Relaxed structures: P4/nmm TaMoN(001) on Fddd TiGe2(111)

8 cells of TaMoN(001) on 3 of TiGe2(111), with [010] along [01-1]; the film is strained by −0.1% and −3.5% in the plane and +1.3% along its normal. The learned potential PET-MAD placed the film on the substrate, for up to three pairs of terminations. DFT then relaxed up to 6 Å on each side of the interface, with the rest of the substrate held and the rest of the film rigid, and the same atoms of each slab alone.

The interface (36 Ge, 32 Mo, 32 N, 32 Ta and 18 Ti atoms), relaxed in r2SCAN+rVV10:
150
Lattice="-3.7083 4.8769 0 -11.2106 -4.8769 0 0 0 40.32" pbc="T T F"
Ge -9.914 -2.243 6.725
Ge -8.649 2.634 6.725
Ge -3.676 2.634 6.725
Ge -12.187 0.472 7.366
Ge -7.214 0.472 7.366
Ge -2.241 0.472 7.366
Ti -12.339 -2.051 7.79
Ti -7.366 -2.051 7.79
Ti -6.101 2.826 7.79
Ti -14.79 -0.048 8.677
Ti -9.817 -0.048 8.677
Ti -4.844 -0.048 8.677
Ge -9.825 -2.67 9.174
Ge -8.561 2.207 9.174
Ge -3.588 2.207 9.174
Ge -12.342 -0.67 9.978
Ge -7.369 -0.67 9.978
Ge -2.396 -0.67 9.978
Ge -12.318 -3.287 10.328
Ge -11.053 1.59 10.328
Ge -6.08 1.59 10.328
Ge -9.859 -1.315 11.341
Ge -4.886 -1.315 11.341
Ge -3.622 3.562 11.341
Ti -9.869 -3.931 11.624
Ti -8.604 0.946 11.624
Ti -3.632 0.946 11.624
Ti -12.379 -1.972 12.589
Ti -7.395 -1.961 12.606
Ti -6.14 2.913 12.613
Ge -11.152 0.297 12.913
Ge -6.176 0.332 12.948
Ge -1.214 0.309 12.935
Ge -9.931 -2.687 13.896
Ge -8.652 2.194 13.892
Ge -3.726 2.218 13.923
Ge -13.648 -0.447 14.295
Ge -8.716 -0.396 14.298
Ge -3.727 -0.395 14.288
Ge -12.447 -3.215 15.136
Ge -7.494 -3.222 15.095
Ti -6.291 -1.005 15.319
Ge -6.229 1.705 15.29
Ti -11.175 -1 15.422
Ti -4.967 3.91 15.467
Ti -9.91 -3.977 16.455
Ti -3.604 0.949 16.5
Ti -8.621 0.866 16.587
Ge -9.03 -1.619 17.113
Ge -4.155 -1.552 17.085
Ge -2.894 3.339 17.264
Ge -6.006 0.408 17.414
Ge -11.159 0.781 17.399
Ge -1.093 0.894 17.511
N -8.531 0.873 19.743
N -9.029 -3.39 19.809
N -6.676 -1.564 19.764
N -10.88 -0.966 19.751
N -4.333 0.267 19.842
N -6.184 2.706 19.78
Ta -4.565 -1.877 19.945
Ta -8.779 -1.262 19.936
N -2.012 2.099 19.89
N -3.867 4.52 19.854
Ta -11.13 -3.102 19.982
Ta -12.989 -0.649 19.958
Ta -2.254 -0.038 20.02
Ta -6.43 0.576 20.021
Ta -10.628 1.187 20
Ta -4.094 2.4 19.994
Mo -6.686 -1.564 21.947
Mo -10.876 -0.955 21.934
Mo -8.541 0.872 21.938
Mo -9.03 -3.395 21.954
Mo -4.34 0.263 21.98
Mo -2 2.101 21.991
Mo -6.201 2.705 21.956
Mo -3.857 4.531 21.979
Mo -11.115 -3.083 23.473
Mo -4.593 -1.873 23.467
Mo -8.782 -1.259 23.462
Mo -12.969 -0.646 23.474
Mo -2.249 -0.043 23.476
Mo -6.448 0.567 23.465
Mo -10.635 1.178 23.46
Mo -4.107 2.398 23.476
Ta -9.025 -3.394 25.333
Ta -6.686 -1.565 25.333
Ta -10.879 -0.955 25.333
Ta -4.347 0.264 25.333
Ta -8.54 0.874 25.333
Ta -2.007 2.093 25.333
Ta -6.201 2.703 25.333
Ta -3.862 4.531 25.333
N -11.122 -3.089 25.679
N -4.59 -1.87 25.679
N -8.783 -1.26 25.679
N -12.976 -0.65 25.679
N -2.251 -0.041 25.679
N -6.444 0.569 25.679
N -10.637 1.179 25.679
N -4.105 2.398 25.679
N -9.025 -3.394 27.616
N -6.686 -1.565 27.616
N -10.879 -0.955 27.616
N -4.347 0.264 27.616
N -8.54 0.874 27.616
N -2.008 2.093 27.616
N -6.201 2.702 27.616
N -3.862 4.531 27.616
Ta -11.122 -3.089 27.959
Ta -4.589 -1.87 27.959
Ta -8.783 -1.26 27.959
Ta -12.976 -0.651 27.959
Ta -2.25 -0.041 27.959
Ta -6.443 0.568 27.959
Ta -10.637 1.178 27.959
Ta -4.104 2.397 27.959
Mo -9.03 -3.397 29.805
Mo -6.691 -1.568 29.805
Mo -10.884 -0.959 29.805
Mo -4.352 0.26 29.805
Mo -8.545 0.87 29.805
Mo -2.012 2.089 29.805
Mo -6.206 2.699 29.805
Mo -3.866 4.528 29.805
Mo -11.126 -3.092 31.32
Mo -4.593 -1.873 31.32
Mo -8.787 -1.264 31.32
Mo -12.98 -0.654 31.32
Mo -2.254 -0.044 31.32
Mo -6.447 0.565 31.32
Mo -10.641 1.175 31.32
Mo -4.108 2.394 31.32
Ta -9.026 -3.396 33.178
Ta -6.687 -1.567 33.178
Ta -10.88 -0.957 33.178
Ta -4.348 0.262 33.178
Ta -8.541 0.872 33.178
Ta -2.009 2.091 33.178
Ta -6.202 2.701 33.178
Ta -3.863 4.529 33.178
N -11.123 -3.092 33.548
N -4.59 -1.873 33.548
N -8.784 -1.263 33.548
N -12.977 -0.654 33.548
N -2.251 -0.044 33.548
N -6.445 0.566 33.548
N -10.638 1.175 33.548
N -4.106 2.394 33.548

The strained slab of P4/nmm TaMoN(001) alone (32 Mo, 32 N and 32 Ta atoms), relaxed in r2SCAN+rVV10:
96
Lattice="-3.7083 4.8769 0 -11.2106 -4.8769 0 0 0 26.88" pbc="T T F"
N -9.078 -3.408 6.498
N -6.739 -1.579 6.498
N -10.932 -0.97 6.498
N -4.399 0.25 6.498
N -8.593 0.859 6.498
N -2.06 2.078 6.498
N -6.254 2.688 6.498
N -3.915 4.517 6.498
Ta -11.174 -3.103 6.893
Ta -4.642 -1.884 6.893
Ta -8.835 -1.274 6.893
Ta -13.028 -0.665 6.893
Ta -2.303 -0.055 6.893
Ta -6.496 0.554 6.893
Ta -10.689 1.164 6.893
Ta -4.157 2.383 6.893
Mo -9.078 -3.408 8.724
Mo -6.739 -1.579 8.724
Mo -10.932 -0.97 8.724
Mo -4.4 0.25 8.724
Mo -8.593 0.859 8.724
Mo -2.061 2.078 8.724
Mo -6.254 2.688 8.724
Mo -3.915 4.517 8.724
Mo -11.175 -3.103 10.271
Mo -4.642 -1.884 10.271
Mo -8.835 -1.275 10.271
Mo -13.029 -0.665 10.271
Mo -2.303 -0.055 10.271
Mo -6.496 0.554 10.271
Mo -10.69 1.164 10.271
Mo -4.157 2.383 10.271
Ta -9.078 -3.408 12.127
Ta -6.739 -1.579 12.127
Ta -10.932 -0.97 12.127
Ta -4.4 0.249 12.127
Ta -8.593 0.859 12.127
Ta -2.061 2.078 12.127
Ta -6.254 2.688 12.127
Ta -3.915 4.517 12.127
N -11.175 -3.104 12.473
N -4.643 -1.884 12.473
N -8.836 -1.275 12.473
N -13.03 -0.665 12.473
N -2.304 -0.055 12.473
N -6.497 0.554 12.473
N -10.69 1.164 12.473
N -4.158 2.383 12.473
N -9.079 -3.409 14.409
N -6.739 -1.58 14.409
N -10.933 -0.97 14.409
N -4.4 0.249 14.409
N -8.594 0.859 14.409
N -2.061 2.078 14.409
N -6.255 2.688 14.409
N -3.915 4.516 14.409
Ta -11.175 -3.104 14.753
Ta -4.643 -1.885 14.753
Ta -8.836 -1.275 14.753
Ta -13.029 -0.666 14.753
Ta -2.304 -0.056 14.753
Ta -6.497 0.554 14.753
Ta -10.69 1.163 14.753
Ta -4.158 2.383 14.753
Mo -9.083 -3.412 16.598
Mo -6.744 -1.583 16.598
Mo -10.937 -0.974 16.598
Mo -4.405 0.246 16.598
Mo -8.598 0.855 16.598
Mo -2.066 2.074 16.598
Mo -6.259 2.684 16.598
Mo -3.92 4.513 16.598
Mo -11.179 -3.107 18.113
Mo -4.647 -1.888 18.113
Mo -8.84 -1.278 18.113
Mo -13.033 -0.669 18.113
Mo -2.308 -0.059 18.113
Mo -6.501 0.55 18.113
Mo -10.694 1.16 18.113
Mo -4.162 2.379 18.113
Ta -9.079 -3.41 19.972
Ta -6.74 -1.582 19.972
Ta -10.933 -0.972 19.972
Ta -4.401 0.247 19.972
Ta -8.594 0.857 19.972
Ta -2.062 2.076 19.972
Ta -6.255 2.686 19.972
Ta -3.916 4.515 19.972
N -11.176 -3.107 20.341
N -4.644 -1.888 20.341
N -8.837 -1.278 20.341
N -13.03 -0.668 20.341
N -2.305 -0.059 20.341
N -6.498 0.551 20.341
N -10.691 1.16 20.341
N -4.159 2.38 20.341
